Relaxed structures: bilayer TaNi2Se3

The layers stand free in vacuum.

One layer alone (4 Ni, 6 Se and 2 Ta atoms), relaxed in r2SCAN+rVV10:
12
Lattice="3.5206 0 0 0 10.3564 0 0 0 25.92" pbc="T T F"
Se 2.64 4.554 14.35
Se 0.88 1.097 14.432
Se 0.88 7.89 14.597
Ni 0.88 3.324 15.352
Ta 0.88 5.808 15.985
Ni 2.64 7.894 16.126
Ni 0.88 9.767 16.138
Ta 2.64 1.496 16.276
Ni 2.64 3.979 16.907
Se 2.64 9.771 17.666
Se 2.64 6.206 17.829
Se 0.88 2.751 17.91
